Relaxed crystal structures

InBr (Cmcm), relaxed in HSE06+D3:
{"group": "Cmcm", "cell": {"a": 4.451, "b": 12.124, "c": 4.545}, "sites": [["In", "4c", 0, 0.1047, 0.25], ["Br", "4c", 0, 0.3507, 0.25]]}

InCl (Cmcm), relaxed in HSE06+D3:
{"group": "Cmcm", "cell": {"a": 4.22, "b": 11.993, "c": 4.436}, "sites": [["In", "4c", 0, 0.108, 0.25], ["Cl", "4c", 0, 0.3428, 0.25]]}

InBr (I41/amd), relaxed in HSE06+D3:
{"group": "I4_1/amd", "origin": 2, "cell": {"a": 4.504, "c": 24.253}, "sites": [["In", "8e", 0, 0.25, 0.0526], ["Br", "8e", 0, 0.25, 0.1755]]}

InBr (Fm-3m), relaxed in HSE06+D3:
{"group": "Fm-3m", "cell": {"a": 6.732}, "sites": [["In", "4a", 0, 0, 0], ["Br", "4b", 0.5, 0.5, 0.5]]}

InBr (P213), relaxed in HSE06+D3:
{"group": "P2_13", "cell": {"a": 6.402}, "sites": [["In", "4a", 0.209, 0.209, 0.209], ["Br", "4a", 0.8264, 0.8264, 0.8264]]}

InI (P63/mmc), relaxed in HSE06+D3:
{"group": "P6_3/mmc", "cell": {"a": 4.548, "c": 8.752}, "sites": [["In", "2c", "1/3", "2/3", 0.25], ["I", "2a", 0, 0, 0]]}

TlInI2 (Amm2), relaxed in HSE06+D3:
{"group": "Amm2", "cell": {"a": 4.859, "b": 4.666, "c": 12.693}, "sites": [["In", "2a", 0, 0, 0.1], ["I", "2a", 0, 0, 0.3445], ["Tl", "2b", 0.5, 0, 0.8951], ["I", "2b", 0.5, 0, 0.6288]]}

TlInI2 (R-3m), relaxed in HSE06+D3:
{"group": "R-3m", "cell": {"a": 4.859, "c": 23.766}, "sites": [["Tl", "3a", 0, 0, 0], ["In", "3b", 0, 0, 0.5], ["I", "6c", 0, 0, 0.2488]]}

TlInI2 (Fm-3m), relaxed in HSE06+D3:
{"group": "Fm-3m", "cell": {"a": 8.254}, "sites": [["In", "4a", 0, 0, 0], ["Tl", "4b", 0.5, 0.5, 0.5], ["I", "8c", 0.25, 0.25, 0.25]]}
